Relaxed structures from a DFT study of As substituting for Si at the Σ5 (310)[001] symmetric tilt grain boundary in fluorite NiSi2

They can include metastable forms and reference structures, such as a clean host or a free molecule. Learned potentials proposed many of the starting structures, and made any amorphous part.

A periodic cell (AsNi56Si111), relaxed in r2SCAN with the first 26 atoms held:
168
Lattice="5.3861 8.5162 0 -5.3861 8.5162 0 0 0 24.5604" pbc="T T T"
Ni -2.555 5.174 0.981
Ni 2.831 5.174 0.981
Si -3.897 9 1.099
Si 1.489 9.001 1.099
Si -1.43 9.138 1.162
Si 3.956 9.138 1.162
Ni 0.074 2.162 1.95
Ni 0.074 10.678 1.95
Ni -0.148 6.167 22.592
Ni -0.148 14.683 22.592
Si -3.992 10.443 22.722
Si 1.394 10.443 22.722
Si -1.388 10.543 22.737
Si 3.998 10.544 22.737
Si -1.474 4.523 23.595
Si -1.474 13.039 23.595
Si 1.407 4.787 23.678
Ni -2.56 8.873 23.684
Ni 2.826 8.874 23.684
Si 1.407 13.303 23.678
Ni -4.142 7.049 24.383
Si -1.248 7.027 24.362
Ni 1.244 7.049 24.383
Si 4.138 7.027 24.362
Si 0.133 2.947 24.469
Si 0.133 11.463 24.469
Si -3.951 6.647 2.029
Si 1.435 6.648 2.029
Si -1.298 6.663 2.138
Si 4.088 6.663 2.138
Si -1.292 3.992 2.629
Si 1.468 3.998 2.636
Si -1.291 12.508 2.629
Si 1.467 12.514 2.634
Ni -2.605 8.313 3.021
Ni 2.781 8.313 3.02
Ni 0.086 5.72 3.648
Ni 0.086 14.236 3.649
Si -3.972 10.016 3.686
Si -1.245 10.02 3.714
Si 1.413 10.015 3.686
Si 4.14 10.021 3.714
Ni -2.61 11.725 4.5
Ni 2.772 11.725 4.497
Si -3.981 7.417 4.58
Si -1.241 7.434 4.624
Si 1.406 7.416 4.581
Si 4.144 7.434 4.623
Si -1.275 4.879 5.314
Si 1.434 4.876 5.316
Si -1.273 13.395 5.317
Si 1.434 13.392 5.316
Ni 0.1 0.621 5.429
Ni 0.101 9.136 5.431
Si -1.277 2.317 6.199
Si 1.459 2.318 6.206
Si -1.273 10.833 6.201
Si 1.459 10.835 6.206
Ni -2.625 6.561 6.262
Ni 2.761 6.561 6.262
Ni 0.077 4.018 6.984
Ni 0.082 12.537 6.993
Si -3.961 8.269 7.11
Si -1.261 8.267 7.103
Si 1.426 8.267 7.113
Si 4.122 8.272 7.101
Si -1.263 5.682 7.905
Si 1.397 5.689 7.906
Ni -2.577 9.95 7.923
Ni 2.806 9.955 7.923
Si -1.267 14.195 7.904
Si 1.402 14.207 7.906
Si -1.244 3.166 8.708
Si 1.44 3.153 8.674
Si -1.243 11.678 8.709
Si 1.446 11.671 8.683
Ni 0.043 7.388 8.771
Ni 0.039 15.913 8.771
Ni -2.609 4.82 9.561
Ni 2.762 4.81 9.553
Si -3.963 9.099 9.597
Si 1.423 9.085 9.595
Si -1.304 9.122 9.799
Si 4.078 9.145 9.804
Ni 0.157 2.356 10.311
Ni 0.158 10.857 10.312
Si -3.953 6.524 10.401
Si -1.377 6.595 10.446
Si 3.95 6.619 10.383
Si 1.378 6.493 10.46
Si 1.46 4.006 11.322
Si 1.537 12.446 11.3
Si -1.376 3.739 11.405
Ni -2.823 8.162 11.411
Ni 2.565 8.158 11.409
Si -1.465 12.171 11.359
Si -4.126 10.021 12.082
Ni -1.244 9.979 12.103
Si 1.234 9.99 12.096
Ni 4.136 10.004 12.095
As -0.145 14.041 12.11
Si -0.127 5.586 12.205
Ni -2.828 11.858 13.265
Ni 2.572 11.871 13.275
Si -1.483 8.033 13.39
Si 3.906 8.07 13.397
Si -3.953 7.932 13.463
Si 1.445 7.892 13.456
Ni -0.063 6.359 14.243
Ni -0.069 14.869 14.218
Si -1.425 10.387 14.316
Si 3.963 10.396 14.316
Si -4.08 10.37 14.428
Si 1.31 10.377 14.429
Si -1.452 4.52 14.933
Si 1.295 4.524 14.925
Si -1.469 13.024 14.945
Si 1.307 13.034 14.937
Ni -2.766 8.722 15.312
Ni 2.618 8.726 15.311
Ni -0.074 2.793 15.942
Ni -0.079 11.304 15.945
Si -4.125 7 15.983
Si -1.404 7.018 15.98
Si 1.257 7.016 16.007
Si 3.973 7.005 15.957
Ni -2.765 5.306 16.789
Ni 2.614 5.307 16.791
Si -4.135 9.598 16.912
Si -1.397 9.613 16.877
Si 1.25 9.596 16.915
Si 3.99 9.617 16.872
Si -1.424 3.638 17.61
Si 1.279 3.635 17.613
Si -1.429 12.154 17.609
Si 1.281 12.151 17.61
Ni -0.091 7.892 17.721
Ni -0.092 16.397 17.694
Si -1.452 6.197 18.497
Si 1.282 6.198 18.494
Si -1.452 14.711 18.495
Si 1.283 14.712 18.49
Ni -2.756 10.471 18.553
Ni 2.632 10.472 18.552
Ni -0.076 4.497 19.28
Ni -0.076 13.011 19.278
Si -4.12 8.759 19.383
Si -1.417 8.766 19.4
Si 1.269 8.765 19.394
Si 3.97 8.76 19.388
Si -1.398 2.826 20.2
Si 1.27 2.834 20.197
Ni -2.801 7.082 20.208
Ni 2.587 7.082 20.208
Si -1.398 11.341 20.2
Si 1.272 11.349 20.197
Ni -0.038 1.124 21.049
Si -1.44 5.362 20.97
Si 1.251 5.355 20.997
Si -1.439 13.878 20.969
Si 1.25 13.871 20.996
Ni -0.038 9.644 21.058
Ni -2.772 12.22 21.84
Ni 2.614 12.22 21.84
Si -1.416 7.944 21.878
Si 3.971 7.945 21.879
Si -4.076 7.907 22.086
Si 1.311 7.907 22.085

A periodic cell (AsNi56Si111), relaxed in r2SCAN with the first 26 atoms held:
168
Lattice="5.3861 8.5162 0 -5.3861 8.5162 0 0 0 24.5604" pbc="T T T"
Ni -2.555 5.174 0.981
Ni 2.831 5.174 0.981
Si -3.897 9 1.099
Si 1.489 9.001 1.099
Si -1.43 9.138 1.162
Si 3.956 9.138 1.162
Ni 0.074 2.162 1.95
Ni 0.074 10.678 1.95
Ni -0.148 6.167 22.592
Ni -0.148 14.683 22.592
Si -3.992 10.443 22.722
Si 1.394 10.443 22.722
Si -1.388 10.543 22.737
Si 3.998 10.544 22.737
Si -1.474 4.523 23.595
Si -1.474 13.039 23.595
Si 1.407 4.787 23.678
Ni -2.56 8.873 23.684
Ni 2.826 8.874 23.684
Si 1.407 13.303 23.678
Ni -4.142 7.049 24.383
Si -1.248 7.027 24.362
Ni 1.244 7.049 24.383
Si 4.138 7.027 24.362
Si 0.133 2.947 24.469
Si 0.133 11.463 24.469
Si -3.952 6.647 2.027
Si 1.435 6.647 2.028
Si -1.298 6.662 2.138
Si 4.087 6.663 2.138
Si -1.291 3.992 2.626
Si 1.468 3.997 2.635
Si -1.292 12.507 2.627
Si 1.468 12.514 2.633
Ni -2.607 8.312 3.018
Ni 2.779 8.313 3.02
Ni 0.086 5.718 3.648
Ni 0.085 14.233 3.646
Si -3.973 10.014 3.686
Si -1.247 10.019 3.712
Si 1.414 10.016 3.685
Si 4.14 10.02 3.713
Ni -2.611 11.723 4.497
Ni 2.776 11.726 4.495
Si -3.982 7.414 4.578
Si -1.242 7.432 4.619
Si 1.405 7.414 4.579
Si 4.144 7.432 4.621
Si -1.271 4.876 5.318
Si 1.434 4.872 5.316
Si -1.273 13.392 5.315
Si 1.432 13.389 5.314
Ni 0.1 0.617 5.427
Ni 0.098 9.135 5.425
Si -1.273 2.317 6.195
Si 1.458 2.315 6.203
Si -1.276 10.831 6.199
Si 1.457 10.834 6.197
Ni -2.626 6.556 6.255
Ni 2.762 6.556 6.258
Ni 0.085 4.014 6.99
Ni 0.08 12.532 6.987
Si -3.961 8.263 7.106
Si -1.268 8.265 7.095
Si 1.424 8.263 7.102
Si 4.123 8.264 7.099
Si -1.265 5.677 7.898
Si 1.402 5.689 7.906
Ni -2.582 9.948 7.916
Ni 2.805 9.95 7.905
Si -1.265 14.197 7.906
Si 1.404 14.202 7.904
Si 1.448 3.15 8.684
Si -1.242 3.153 8.708
Si -1.254 11.679 8.704
Si 1.445 11.666 8.676
Ni 0.036 7.386 8.754
Ni 0.046 15.903 8.762
Ni -2.606 4.808 9.545
Ni 2.774 4.817 9.553
Si -3.963 9.083 9.59
Si 1.4 9.099 9.562
Si -1.305 9.124 9.791
Si 4.077 9.129 9.779
Ni 0.159 2.339 10.309
Ni 0.144 10.87 10.298
Si -3.989 6.489 10.441
Si 1.379 6.485 10.44
Si -1.384 6.583 10.428
Si 3.997 6.592 10.432
Si 1.479 3.988 11.311
Ni 2.518 8.191 11.339
Si 1.484 12.506 11.296
Si -1.402 3.742 11.383
Ni -2.81 8.156 11.388
Si -1.402 12.25 11.39
Si -4.119 10.001 12.08
Ni -1.244 9.99 12.097
Si 1.251 10.033 12.073
Ni 4.101 10.041 12.085
Si -0.119 5.57 12.183
Si -0.097 14.073 12.179
As 3.866 8.021 13.344
Ni -2.82 11.857 13.259
Ni 2.555 11.865 13.258
Si -3.9 7.854 13.441
Si 1.363 7.934 13.436
Si -1.474 8.037 13.378
Ni -0.068 6.348 14.229
Si -1.426 10.387 14.311
Si 3.955 10.431 14.322
Ni -0.041 14.828 14.252
Si -4.085 10.363 14.414
Si 1.298 10.379 14.422
Si -1.461 4.528 14.923
Si 1.304 4.521 14.91
Si -1.461 13.023 14.927
Si 1.301 13.023 14.93
Ni -2.764 8.725 15.306
Ni 2.612 8.727 15.312
Ni -0.073 2.796 15.938
Ni -0.079 11.303 15.943
Si -4.133 7.023 16.008
Si -1.401 7.016 15.974
Si 1.256 7.004 15.996
Si 3.988 7.002 16.025
Ni -2.769 5.31 16.785
Ni 2.614 5.297 16.793
Si -4.133 9.598 16.909
Si -1.397 9.611 16.874
Si 1.249 9.594 16.911
Si 3.994 9.615 16.871
Si -1.428 3.64 17.604
Si 1.28 3.632 17.613
Si -1.427 12.151 17.609
Si 1.279 12.154 17.608
Ni -0.088 7.889 17.715
Ni -0.085 16.416 17.734
Si -1.451 6.196 18.495
Si 1.281 6.194 18.493
Ni 2.63 10.47 18.544
Si -1.452 14.711 18.502
Si 1.286 14.714 18.493
Ni -2.754 10.467 18.552
Ni -0.079 4.493 19.279
Ni -0.075 13.013 19.278
Si -4.114 8.765 19.401
Si -1.415 8.762 19.396
Si 1.269 8.763 19.391
Si 3.968 8.769 19.404
Si -1.4 2.823 20.198
Si 1.271 2.832 20.196
Ni -2.797 7.08 20.21
Ni 2.585 7.08 20.208
Si -1.397 11.341 20.199
Si 1.271 11.349 20.193
Si -1.438 5.36 20.97
Si 1.249 5.354 20.996
Si -1.439 13.877 20.971
Si 1.251 13.87 20.997
Ni -0.039 1.129 21.06
Ni -0.038 9.643 21.055
Ni -2.772 12.219 21.839
Ni 2.613 12.218 21.839
Si -1.414 7.945 21.879
Si 3.97 7.944 21.879
Si -4.075 7.907 22.085
Si 1.31 7.907 22.085

A periodic cell (AsNi56Si111), relaxed in r2SCAN with the first 26 atoms held:
168
Lattice="5.3861 8.5162 0 -5.3861 8.5162 0 0 0 24.5604" pbc="T T T"
Ni -2.555 5.174 0.981
Ni 2.831 5.174 0.981
Si -3.897 9 1.099
Si 1.489 9.001 1.099
Si -1.43 9.138 1.162
Si 3.956 9.138 1.162
Ni 0.074 2.162 1.95
Ni 0.074 10.678 1.95
Ni -0.148 6.167 22.592
Ni -0.148 14.683 22.592
Si -3.992 10.443 22.722
Si 1.394 10.443 22.722
Si -1.388 10.543 22.737
Si 3.998 10.544 22.737
Si -1.474 4.523 23.595
Si -1.474 13.039 23.595
Si 1.407 4.787 23.678
Ni -2.56 8.873 23.684
Ni 2.826 8.874 23.684
Si 1.407 13.303 23.678
Ni -4.142 7.049 24.383
Si -1.248 7.027 24.362
Ni 1.244 7.049 24.383
Si 4.138 7.027 24.362
Si 0.133 2.947 24.469
Si 0.133 11.463 24.469
Si -3.95 6.649 2.028
Si 1.437 6.648 2.029
Si -1.297 6.662 2.139
Si 4.088 6.664 2.138
Si -1.288 3.992 2.628
Si 1.47 3.997 2.636
Si -1.289 12.509 2.629
Si 1.47 12.514 2.636
Ni -2.605 8.314 3.019
Ni 2.781 8.312 3.023
Ni 0.089 5.72 3.649
Ni 0.087 14.239 3.646
Si -3.97 10.017 3.684
Si -1.242 10.019 3.713
Si 1.416 10.016 3.687
Si 4.142 10.021 3.711
Ni -2.606 11.725 4.497
Ni 2.781 11.725 4.498
Si -3.978 7.418 4.58
Si -1.238 7.435 4.621
Si 1.409 7.414 4.587
Si 4.146 7.433 4.626
Si -1.265 4.878 5.318
Si 1.441 4.875 5.316
Si -1.269 13.396 5.315
Si 1.44 13.393 5.309
Ni 0.1 0.624 5.425
Ni 0.103 9.136 5.431
Si -1.271 2.319 6.201
Si 1.465 2.318 6.203
Si -1.27 10.834 6.197
Si 1.463 10.835 6.202
Ni -2.619 6.559 6.257
Ni 2.766 6.555 6.273
Ni 0.095 4.019 6.99
Ni 0.092 12.54 6.978
Si -3.956 8.269 7.101
Si -1.257 8.265 7.104
Si 1.428 8.267 7.111
Si 4.124 8.274 7.099
Si -1.25 5.686 7.898
Si 1.409 5.689 7.923
Ni -2.577 9.945 7.916
Ni 2.802 9.954 7.923
Si -1.256 14.194 7.92
Si 1.409 14.211 7.903
Si 1.448 3.145 8.688
Si -1.245 3.167 8.698
Si -1.233 11.668 8.675
Si 1.451 11.685 8.682
Ni 0.051 7.391 8.773
Ni 0.051 15.917 8.755
Ni -2.592 4.828 9.545
Ni 2.771 4.809 9.566
Si -3.961 9.099 9.591
Si 1.421 9.091 9.597
Si -1.296 9.131 9.798
Si 4.072 9.125 9.791
Ni 0.134 2.342 10.303
Ni 0.172 10.866 10.308
Si -3.958 6.523 10.414
Si -1.385 6.608 10.438
Si 4 6.63 10.43
Si 1.389 6.489 10.466
Si 1.398 3.987 11.332
Si 1.533 12.515 11.312
Si -1.388 3.74 11.396
Ni -2.816 8.19 11.401
Ni 2.557 8.164 11.405
As -1.426 12.266 11.481
Si -4.201 9.983 12.103
Ni -1.188 9.955 12.138
Si 1.293 10.014 12.08
Ni 4.129 9.987 12.102
Si -0.148 5.607 12.201
Si -0.05 14.148 12.153
Ni -2.899 11.85 13.319
Ni 2.589 11.864 13.274
Si -3.951 7.887 13.447
Si 1.435 7.894 13.448
Si -1.493 8.028 13.392
Si 3.891 8.025 13.385
Ni -0.075 6.365 14.245
Ni -0.074 14.857 14.222
Si -1.455 10.385 14.334
Si 3.96 10.378 14.319
Si -4.111 10.339 14.443
Si 1.301 10.377 14.418
Si -1.46 4.517 14.93
Si 1.271 4.529 14.944
Si -1.478 13.027 14.931
Si 1.294 13.032 14.916
Ni -2.782 8.707 15.315
Ni 2.61 8.723 15.307
Ni -0.085 11.303 15.938
Ni -0.09 2.79 15.953
Si -4.144 6.998 15.999
Si -1.414 7.013 15.984
Si 1.25 7.016 16.005
Si 3.976 7.014 15.968
Ni -2.775 5.3 16.786
Ni 2.614 5.31 16.79
Si -4.143 9.594 16.919
Si -1.404 9.609 16.872
Si 1.244 9.596 16.912
Si 3.978 9.612 16.877
Si -1.438 3.636 17.615
Si 1.277 3.636 17.61
Si 1.273 12.148 17.607
Si -1.431 12.156 17.605
Ni -0.096 7.891 17.721
Ni -0.099 16.405 17.715
Si -1.458 6.194 18.494
Si 1.279 6.199 18.494
Si -1.457 14.712 18.498
Si 1.277 14.712 18.491
Ni -2.757 10.47 18.55
Ni 2.622 10.468 18.556
Ni -0.078 4.496 19.277
Ni -0.08 13.011 19.277
Si -4.121 8.762 19.391
Si -1.421 8.765 19.401
Si 1.264 8.761 19.395
Si 3.964 8.763 19.399
Si -1.401 2.824 20.198
Si 1.269 2.834 20.196
Ni -2.803 7.079 20.207
Ni 2.583 7.08 20.212
Si -1.4 11.34 20.199
Si 1.266 11.35 20.198
Si -1.44 5.362 20.97
Si 1.249 5.353 20.997
Si -1.44 13.877 20.97
Si 1.248 13.869 20.995
Ni -0.04 1.127 21.054
Ni -0.041 9.643 21.058
Ni -2.772 12.218 21.839
Ni 2.613 12.22 21.839
Si -1.418 7.943 21.878
Si 3.969 7.944 21.879
Si -4.077 7.907 22.085
Si 1.309 7.908 22.087

A periodic cell (AsNi56Si111), relaxed in r2SCAN with the first 26 atoms held:
168
Lattice="5.3861 8.5162 0 -5.3861 8.5162 0 0 0 24.5604" pbc="T T T"
Ni -2.555 5.174 0.981
Ni 2.831 5.174 0.981
Si -3.897 9 1.099
Si 1.489 9.001 1.099
Si -1.43 9.138 1.162
Si 3.956 9.138 1.162
Ni 0.074 2.162 1.95
Ni 0.074 10.678 1.95
Ni -0.148 6.167 22.592
Ni -0.148 14.683 22.592
Si -3.992 10.443 22.722
Si 1.394 10.443 22.722
Si -1.388 10.543 22.737
Si 3.998 10.544 22.737
Si -1.474 4.523 23.595
Si -1.474 13.039 23.595
Si 1.407 4.787 23.678
Ni -2.56 8.873 23.684
Ni 2.826 8.874 23.684
Si 1.407 13.303 23.678
Ni -4.142 7.049 24.383
Si -1.248 7.027 24.362
Ni 1.244 7.049 24.383
Si 4.138 7.027 24.362
Si 0.133 2.947 24.469
Si 0.133 11.463 24.469
Si -3.951 6.647 2.028
Si 1.436 6.648 2.028
Si -1.298 6.662 2.138
Si 4.088 6.663 2.138
Si -1.29 3.992 2.628
Si 1.469 3.998 2.634
Si -1.29 12.509 2.628
Si 1.469 12.514 2.635
Ni -2.605 8.313 3.019
Ni 2.78 8.314 3.019
Ni 0.087 5.719 3.647
Ni 0.087 14.236 3.648
Si -3.97 10.016 3.684
Si -1.245 10.02 3.713
Si 1.415 10.016 3.686
Si 4.141 10.02 3.713
Ni -2.609 11.725 4.496
Ni 2.777 11.725 4.497
Si -3.978 7.415 4.58
Si -1.24 7.434 4.621
Si 1.406 7.416 4.579
Si 4.147 7.435 4.62
Si -1.27 4.878 5.316
Si 1.437 4.875 5.315
Si -1.271 13.394 5.317
Si 1.437 13.391 5.316
Ni 0.103 0.62 5.426
Ni 0.1 9.135 5.427
Si -1.272 2.316 6.198
Si 1.462 2.317 6.202
Si -1.272 10.834 6.198
Si 1.459 10.833 6.202
Ni -2.621 6.559 6.258
Ni 2.764 6.559 6.256
Ni 0.086 4.018 6.987
Ni 0.085 12.534 6.988
Si -3.957 8.267 7.105
Si -1.26 8.265 7.101
Si 1.426 8.264 7.105
Si 4.126 8.266 7.098
Si -1.259 5.682 7.903
Si 1.406 5.691 7.906
Ni 2.805 9.947 7.912
Ni -2.576 9.95 7.915
Si -1.261 14.198 7.902
Si 1.406 14.207 7.905
Si 1.448 3.149 8.678
Si -1.25 3.16 8.698
Si -1.241 11.675 8.708
Si 1.45 11.67 8.677
Ni 0.047 7.389 8.766
Ni 0.048 15.907 8.759
Ni -2.606 4.815 9.546
Ni 2.78 4.812 9.546
Si -3.961 9.09 9.587
Si 1.424 9.087 9.589
Si -1.299 9.127 9.793
Si 4.079 9.118 9.788
Ni 0.142 2.343 10.291
Ni 0.161 10.869 10.304
Si -3.985 6.497 10.437
Si 1.393 6.486 10.448
Si -1.386 6.591 10.433
Si 4.002 6.585 10.427
Si 1.466 3.988 11.279
Si 1.485 12.511 11.304
Si -1.396 3.732 11.38
Ni -2.813 8.167 11.388
Ni 2.569 8.152 11.392
Si -1.397 12.251 11.387
Si -4.16 9.998 12.075
Ni -1.216 9.977 12.089
Si 1.269 10.003 12.073
Ni 4.139 9.985 12.088
Si -0.123 5.57 12.177
Si -0.098 14.111 12.169
Ni -2.874 11.779 13.173
Ni 2.577 11.852 13.239
Si -3.93 7.912 13.434
Si 1.44 7.881 13.433
Si -1.478 8.015 13.365
Si 3.907 8.034 13.37
Ni -0.079 6.349 14.22
Ni -0.023 14.927 14.208
Si -1.429 10.331 14.294
Si 3.956 10.376 14.301
Si -4.083 10.357 14.426
Si 1.298 10.382 14.409
Si -1.461 4.511 14.92
Si 1.225 4.5 14.899
As -1.487 13.047 14.864
Si 1.355 13.056 14.895
Ni -2.767 8.713 15.31
Ni 2.598 8.729 15.292
Ni -0.094 2.774 15.939
Ni -0.072 11.284 15.946
Si -4.127 7.015 16.006
Si -1.401 7.015 15.972
Si 1.244 7.015 15.989
Si 3.994 7.067 15.983
Ni -2.758 5.304 16.79
Ni 2.603 5.319 16.802
Si -4.132 9.593 16.913
Si -1.404 9.617 16.871
Si 1.248 9.597 16.906
Si 3.976 9.607 16.867
Si -1.429 3.633 17.611
Si 1.273 3.631 17.604
Si -1.432 12.144 17.642
Si 1.279 12.152 17.602
Ni -0.094 7.896 17.717
Ni -0.087 16.417 17.73
Si -1.448 6.197 18.494
Si 1.278 6.201 18.488
Si -1.449 14.714 18.492
Si 1.286 14.714 18.489
Ni -2.762 10.467 18.558
Ni 2.628 10.466 18.55
Ni -0.075 4.495 19.277
Ni -0.068 13.015 19.282
Si -4.118 8.764 19.4
Si -1.419 8.764 19.397
Si 1.266 8.763 19.39
Si 3.967 8.765 19.402
Si -1.399 2.824 20.198
Si 1.267 2.833 20.198
Ni -2.799 7.078 20.208
Ni 2.584 7.078 20.206
Si -1.397 11.342 20.199
Si 1.272 11.349 20.195
Si -1.437 5.361 20.968
Si 1.25 5.353 20.996
Si -1.438 13.878 20.969
Si 1.253 13.87 20.999
Ni -0.041 1.128 21.06
Ni -0.039 9.643 21.055
Ni -2.771 12.219 21.838
Ni 2.616 12.218 21.839
Si -1.415 7.944 21.878
Si 3.969 7.943 21.879
Si -4.076 7.907 22.084
Si 1.31 7.906 22.084

A periodic cell (AsNi56Si111), relaxed in r2SCAN with the first 26 atoms held:
168
Lattice="5.3861 8.5162 0 -5.3861 8.5162 0 0 0 24.5604" pbc="T T T"
Ni -2.555 5.174 0.981
Ni 2.831 5.174 0.981
Si -3.897 9 1.099
Si 1.489 9.001 1.099
Si -1.43 9.138 1.162
Si 3.956 9.138 1.162
Ni 0.074 2.162 1.95
Ni 0.074 10.678 1.95
Ni -0.148 6.167 22.592
Ni -0.148 14.683 22.592
Si -3.992 10.443 22.722
Si 1.394 10.443 22.722
Si -1.388 10.543 22.737
Si 3.998 10.544 22.737
Si -1.474 4.523 23.595
Si -1.474 13.039 23.595
Si 1.407 4.787 23.678
Ni -2.56 8.873 23.684
Ni 2.826 8.874 23.684
Si 1.407 13.303 23.678
Ni -4.142 7.049 24.383
Si -1.248 7.027 24.362
Ni 1.244 7.049 24.383
Si 4.138 7.027 24.362
Si 0.133 2.947 24.469
Si 0.133 11.463 24.469
Si -3.951 6.646 2.028
Si 1.436 6.646 2.028
Si -1.296 6.661 2.137
Si 4.089 6.662 2.137
Si -1.291 3.991 2.626
Si 1.469 3.996 2.635
Si -1.292 12.506 2.629
Si 1.47 12.513 2.632
Ni -2.606 8.311 3.018
Ni 2.781 8.311 3.02
Ni 0.089 5.716 3.647
Ni 0.086 14.233 3.647
Si -3.972 10.013 3.685
Si -1.246 10.018 3.712
Si 1.414 10.013 3.684
Si 4.142 10.017 3.712
Ni -2.612 11.72 4.498
Ni 2.777 11.724 4.491
Si -3.979 7.412 4.577
Si -1.239 7.43 4.617
Si 1.407 7.412 4.58
Si 4.146 7.43 4.622
Si -1.267 4.871 5.314
Si 1.435 4.87 5.316
Si -1.273 13.39 5.315
Si 1.434 13.386 5.312
Ni 0.102 0.616 5.428
Ni 0.099 9.132 5.425
Si -1.271 2.316 6.191
Si 1.461 2.312 6.207
Ni -2.618 6.55 6.249
Si -1.275 10.826 6.199
Si 1.459 10.831 6.194
Ni 2.763 6.554 6.26
Ni 0.085 4.013 6.992
Ni 0.081 12.527 6.984
Si -3.95 8.259 7.099
Si -1.264 8.26 7.096
Si 1.425 8.26 7.103
Si 4.126 8.261 7.099
Si -1.265 5.676 7.902
Si 1.405 5.685 7.91
Ni -2.577 9.941 7.921
Ni 2.806 9.95 7.9
Si -1.261 14.189 7.902
Si 1.41 14.197 7.894
Si 1.451 3.146 8.682
Si -1.248 3.154 8.706
Si -1.245 11.669 8.706
Si 1.445 11.663 8.673
Ni 0.061 15.894 8.748
Ni 0.039 7.386 8.76
Ni -2.615 4.809 9.543
Ni 2.781 4.804 9.551
Si -3.961 9.079 9.591
Si 1.413 9.091 9.569
Si 4.109 9.125 9.743
Si -1.299 9.12 9.803
Ni 0.153 2.338 10.302
Ni 0.154 10.867 10.305
Si -3.997 6.487 10.445
Si 1.406 6.492 10.433
Si -1.393 6.586 10.427
Si 4.028 6.566 10.415
Si 1.484 3.983 11.31
Ni 2.642 8.188 11.288
Si 1.489 12.516 11.305
Si -1.401 3.727 11.375
Ni -2.824 8.159 11.395
Si -1.399 12.229 11.405
Ni -1.184 9.949 12.115
Si -4.156 9.992 12.085
Ni 4.134 9.996 12.104
Si 1.321 10.052 12.059
Si -0.137 5.558 12.172
Si -0.116 14.07 12.187
Ni -2.822 11.834 13.254
Ni 2.587 11.87 13.259
As 1.516 7.834 13.396
Si -3.942 7.886 13.447
Si -1.51 7.99 13.383
Si 3.969 8.03 13.362
Ni -0.063 14.858 14.231
Ni -0.077 6.292 14.251
Si -1.419 10.368 14.307
Si 3.976 10.392 14.315
Si -4.082 10.356 14.424
Si 1.293 10.421 14.419
Si -1.453 4.494 14.937
Si 1.308 4.497 14.923
Si -1.47 13.029 14.916
Si 1.303 13.038 14.916
Ni -2.77 8.715 15.311
Ni 2.615 8.751 15.315
Ni -0.069 2.777 15.95
Ni -0.093 11.319 15.943
Si -4.137 7.009 16.004
Si -1.395 7.02 15.976
Si 1.245 7.012 16.042
Si 3.983 7.022 15.974
Ni -2.764 5.307 16.78
Ni 2.619 5.311 16.788
Si -4.132 9.588 16.916
Si -1.402 9.617 16.872
Si 1.235 9.602 16.907
Si 3.992 9.609 16.875
Si -1.425 3.637 17.606
Si 1.282 3.638 17.609
Si -1.432 12.16 17.612
Si 1.278 12.155 17.606
Ni -0.1 7.9 17.734
Ni -0.091 16.404 17.723
Si -1.456 6.197 18.497
Si 1.28 6.2 18.497
Ni 2.627 10.47 18.543
Si -1.451 14.71 18.498
Si 1.285 14.711 18.492
Ni -2.756 10.473 18.552
Ni -0.077 4.497 19.277
Ni -0.073 13.01 19.28
Si -4.119 8.764 19.393
Si -1.422 8.769 19.406
Si 1.268 8.767 19.397
Si 3.966 8.765 19.398
Si -1.4 2.825 20.195
Si 1.269 2.835 20.197
Ni -2.803 7.081 20.211
Ni 2.585 7.08 20.209
Si -1.397 11.341 20.2
Si 1.272 11.348 20.195
Si -1.439 5.362 20.969
Si 1.25 5.353 20.998
Si -1.438 13.878 20.97
Si 1.25 13.87 20.998
Ni -0.04 1.128 21.056
Ni -0.038 9.644 21.061
Ni -2.771 12.219 21.839
Ni 2.615 12.218 21.838
Si -1.416 7.944 21.879
Si 3.97 7.944 21.879
Si -4.077 7.907 22.086
Si 1.31 7.908 22.086
